Relaxed structures: I41/amd TiO2(101) on Fm-3m Cs2SnCl6(110)

4 cells of TiO2(101) on 1 of Cs2SnCl6(110), with [010] along [1-10]; the film is strained by +0.4% and −3.9% in the plane and +2.0% along its normal. The learned potential PET-MAD placed the film on the substrate, for up to three pairs of terminations. DFT then relaxed up to 6 Å on each side of the interface, with the rest of the substrate held and the rest of the film rigid, and the same atoms of each slab alone.

The interface (30 Cl, 10 Cs, 96 O, 5 Sn and 48 Ti atoms), relaxed in r2SCAN+rVV10:
189
Lattice="7.2744 0 0 0 10.2876 0 0 0 53.76" pbc="T T F"
Cl 5.512 0.003 7.043
Cl 1.758 10.284 7.044
Sn 7.272 10.285 8.705
Cl 0.001 2.454 8.771
Cs 3.639 2.467 8.807
Cs 3.639 7.818 8.798
Cl 7.268 7.829 8.764
Cl 1.714 10.283 10.495
Cl 5.558 10.285 10.494
Cl 1.918 5.147 10.652
Cl 5.355 5.141 10.65
Cs 0.002 2.559 12.395
Cl 3.631 2.695 12.405
Sn 3.638 5.145 12.41
Cl 3.639 7.597 12.406
Cs 0.002 7.729 12.394
Cl 1.904 5.144 14.142
Cl 5.371 5.144 14.142
Cl 1.734 0 14.312
Cl 5.541 0 14.312
Sn 0 0 16.045
Cl 0 2.452 16.045
Cs 3.637 2.572 16.045
Cs 3.637 7.716 16.045
Cl 0 7.836 16.045
Cl 1.734 0 17.779
Cl 5.541 0 17.779
Cl 1.904 5.144 17.949
Cl 5.371 5.144 17.949
Cs 7.27 7.72 19.648
Cs 7.269 2.598 19.677
Cl 3.633 2.701 19.712
Sn 3.635 5.135 19.693
Cl 3.634 7.583 19.688
Cl 1.901 5.147 21.442
Cl 5.359 5.146 21.446
Cl 1.731 0.056 21.492
Cl 5.499 0.057 21.483
Sn 7.246 0.025 23.185
Cl 7.246 7.872 23.166
Cl 7.248 2.45 23.316
Cs 3.613 7.73 23.313
Cs 3.608 2.745 23.721
Cl 1.804 10.222 24.843
Cl 5.403 10.226 24.837
O 1.838 2.708 26.517
O 5.351 2.708 26.517
O 3.596 7.825 26.539
O 7.231 7.844 26.559
O 1.781 5.63 27.021
O 5.406 5.629 27.02
O 3.596 0.489 27.161
O 7.233 0.52 27.213
Ti 1.775 1.052 27.286
Ti 5.416 1.052 27.286
Ti 7.231 6.211 27.322
Ti 3.594 6.202 27.358
Ti 1.778 3.791 28.028
Ti 5.411 3.791 28.028
O 7.231 4.262 28.024
O 3.594 4.29 28.075
Ti 3.595 8.949 28.051
Ti 7.232 8.947 28.062
O 1.779 9.402 28.068
O 5.412 9.403 28.068
O 1.775 1.974 28.861
O 5.415 1.974 28.861
O 3.594 7.095 28.899
O 7.231 7.075 28.892
O 1.765 4.153 30.073
O 5.422 4.153 30.073
O 3.594 9.283 30.08
O 7.231 9.278 30.083
Ti 1.774 2.398 30.805
Ti 5.413 2.398 30.805
Ti 3.594 7.535 30.836
Ti 7.231 7.531 30.83
O 3.594 1.921 30.913
O 7.231 1.918 30.915
O 1.776 7.064 30.927
O 5.412 7.064 30.927
O 1.775 0.487 31.598
O 5.412 0.487 31.599
O 3.594 5.628 31.605
O 7.231 5.633 31.614
Ti 3.594 0.043 31.729
Ti 7.231 0.043 31.729
Ti 1.775 5.187 31.729
Ti 5.412 5.187 31.729
O 1.775 3.389 32.438
O 5.412 3.389 32.438
O 3.594 8.533 32.438
O 7.231 8.533 32.438
O 3.594 0.419 33.656
O 7.231 0.419 33.656
O 1.775 5.563 33.656
O 5.412 5.563 33.656
Ti 1.774 3.764 34.365
Ti 5.412 3.764 34.365
Ti 3.593 8.908 34.365
Ti 7.23 8.908 34.365
O 3.593 3.333 34.522
O 7.23 3.333 34.522
O 1.775 8.477 34.522
O 5.412 8.477 34.522
O 1.775 1.88 35.161
O 5.412 1.88 35.161
O 3.593 7.024 35.161
O 7.23 7.024 35.161
Ti 3.594 1.448 35.318
Ti 7.231 1.448 35.318
Ti 1.775 6.592 35.318
Ti 5.412 6.592 35.318
O 1.775 4.794 36.027
O 5.412 4.794 36.027
O 3.594 9.938 36.027
O 7.231 9.938 36.027
O 3.594 1.824 37.245
O 7.231 1.824 37.245
O 1.775 6.968 37.245
O 5.412 6.968 37.245
Ti 3.593 0.026 37.954
Ti 7.23 0.026 37.954
Ti 1.774 5.17 37.954
Ti 5.412 5.17 37.954
O 3.593 4.739 38.111
O 7.23 4.739 38.111
O 1.775 9.883 38.111
O 5.412 9.883 38.111
O 1.775 3.286 38.75
O 5.412 3.286 38.75
O 3.593 8.43 38.75
O 7.23 8.43 38.75
Ti 3.594 2.854 38.907
Ti 7.231 2.854 38.907
Ti 1.775 7.997 38.907
Ti 5.412 7.997 38.907
O 3.594 1.056 39.616
O 7.231 1.056 39.616
O 1.775 6.199 39.616
O 5.412 6.199 39.616
O 3.594 3.229 40.834
O 7.231 3.229 40.834
O 1.775 8.373 40.834
O 5.412 8.373 40.834
Ti 3.593 1.431 41.543
Ti 7.23 1.431 41.543
Ti 1.774 6.575 41.543
Ti 5.412 6.575 41.543
O 1.775 1 41.7
O 5.412 1 41.7
O 3.593 6.144 41.7
O 7.23 6.144 41.7
O 1.775 4.69 42.324
O 5.412 4.69 42.324
O 3.594 9.834 42.324
O 7.231 9.834 42.324
Ti 3.595 4.226 42.446
Ti 7.232 4.226 42.446
Ti 1.776 9.37 42.446
Ti 5.413 9.37 42.446
O 3.592 2.488 43.196
O 7.229 2.488 43.196
O 1.774 7.631 43.196
O 5.411 7.631 43.196
O 3.594 4.688 44.378
O 7.232 4.688 44.378
O 1.776 9.831 44.378
O 5.413 9.831 44.378
O 1.773 2.366 45.202
O 5.41 2.366 45.202
O 3.591 7.51 45.202
O 7.229 7.51 45.202
Ti 3.59 2.847 45.254
Ti 7.227 2.847 45.254
Ti 1.772 7.991 45.254
Ti 5.409 7.991 45.254
Ti 1.774 0.452 45.922
Ti 5.411 0.452 45.922
Ti 3.592 5.596 45.922
Ti 7.229 5.596 45.922
O 3.593 1.018 46.224
O 7.23 1.018 46.224
O 1.774 6.162 46.224
O 5.412 6.162 46.224
O 3.591 3.956 46.721
O 7.229 3.956 46.721
O 1.773 9.1 46.721
O 5.41 9.1 46.721

The strained slab of I41/amd TiO2(101) alone (96 O and 48 Ti atoms), relaxed in r2SCAN+rVV10:
144
Lattice="7.2744 0 0 0 10.2876 0 0 0 33.6" pbc="T T F"
O 1.773 2.675 6.708
O 5.411 2.675 6.708
O 3.592 7.819 6.708
O 7.229 7.819 6.709
O 3.592 0.47 7.221
O 7.229 0.47 7.222
O 1.774 5.614 7.221
O 5.411 5.614 7.221
Ti 1.774 1.046 7.499
Ti 5.411 1.046 7.499
Ti 3.592 6.189 7.499
Ti 7.229 6.189 7.499
Ti 1.773 3.786 8.184
Ti 5.411 3.786 8.184
O 3.592 4.259 8.224
O 7.229 4.259 8.224
Ti 3.592 8.93 8.184
Ti 7.229 8.93 8.184
O 1.773 9.403 8.224
O 5.411 9.402 8.224
O 1.774 1.942 9.05
O 5.411 1.942 9.05
O 3.592 7.086 9.05
O 7.23 7.086 9.05
O 1.774 4.143 10.241
O 5.411 4.143 10.241
O 3.592 9.287 10.241
O 7.229 9.287 10.241
Ti 1.774 2.401 10.988
Ti 5.411 2.401 10.988
Ti 3.592 7.545 10.988
Ti 7.23 7.545 10.988
O 3.593 1.923 11.088
O 7.23 1.923 11.088
O 1.774 7.067 11.088
O 5.411 7.067 11.088
O 1.774 0.489 11.772
O 5.411 0.489 11.772
O 3.593 5.633 11.772
O 7.23 5.633 11.772
Ti 3.593 0.048 11.893
Ti 7.23 0.048 11.893
Ti 1.774 5.191 11.893
Ti 5.411 5.191 11.893
O 1.774 3.393 12.602
O 5.412 3.393 12.602
O 3.593 8.537 12.602
O 7.23 8.537 12.602
O 3.593 0.423 13.82
O 7.23 0.423 13.82
O 1.774 5.567 13.82
O 5.411 5.567 13.82
Ti 1.774 3.769 14.528
Ti 5.411 3.769 14.528
Ti 3.592 8.913 14.528
Ti 7.229 8.913 14.528
O 3.593 3.338 14.686
O 7.23 3.338 14.686
O 1.774 8.482 14.686
O 5.411 8.482 14.686
O 1.774 1.885 15.325
O 5.411 1.885 15.325
O 3.593 7.029 15.325
O 7.23 7.029 15.325
Ti 3.593 1.453 15.482
Ti 7.23 1.453 15.482
Ti 1.774 6.597 15.482
Ti 5.411 6.597 15.482
O 1.774 4.799 16.191
O 5.412 4.799 16.191
O 3.593 9.942 16.191
O 7.23 9.942 16.191
O 3.593 1.829 17.409
O 7.23 1.829 17.409
O 1.774 6.972 17.409
O 5.411 6.972 17.409
Ti 3.592 0.03 18.118
Ti 7.229 0.03 18.118
Ti 1.774 5.174 18.118
Ti 5.411 5.174 18.118
O 3.593 4.743 18.275
O 7.23 4.743 18.275
O 1.774 9.887 18.275
O 5.411 9.887 18.275
O 1.774 3.29 18.914
O 5.411 3.29 18.914
O 3.593 8.434 18.914
O 7.23 8.434 18.914
Ti 3.593 2.858 19.071
Ti 7.23 2.858 19.071
Ti 1.774 8.002 19.071
Ti 5.411 8.002 19.071
O 3.593 1.06 19.78
O 7.23 1.06 19.78
O 1.774 6.204 19.78
O 5.412 6.204 19.78
O 3.593 3.234 20.998
O 7.23 3.234 20.998
O 1.774 8.378 20.998
O 5.411 8.378 20.998
Ti 3.592 1.436 21.707
Ti 7.229 1.436 21.707
Ti 1.774 6.58 21.707
Ti 5.411 6.58 21.707
O 1.774 1.005 21.864
O 5.411 1.005 21.864
O 3.593 6.149 21.864
O 7.23 6.149 21.864
O 1.774 4.694 22.488
O 5.412 4.694 22.488
O 3.593 9.838 22.488
O 7.23 9.838 22.488
Ti 3.594 4.231 22.609
Ti 7.231 4.231 22.609
Ti 1.775 9.375 22.609
Ti 5.413 9.375 22.609
O 3.592 2.492 23.36
O 7.229 2.492 23.36
O 1.773 7.636 23.36
O 5.41 7.636 23.36
O 3.594 4.692 24.542
O 7.231 4.692 24.542
O 1.775 9.836 24.542
O 5.412 9.836 24.542
O 1.772 2.37 25.366
O 5.409 2.37 25.366
Ti 3.589 2.852 25.418
Ti 7.227 2.852 25.418
O 3.591 7.514 25.366
O 7.228 7.514 25.366
Ti 1.771 7.996 25.418
Ti 5.408 7.996 25.418
Ti 1.773 0.457 26.086
Ti 5.41 0.457 26.086
Ti 3.591 5.6 26.086
Ti 7.229 5.6 26.086
O 3.592 1.022 26.388
O 7.229 1.022 26.388
O 1.774 6.166 26.388
O 5.411 6.166 26.388
O 3.591 3.96 26.885
O 7.228 3.96 26.885
O 1.772 9.104 26.885
O 5.409 9.104 26.885
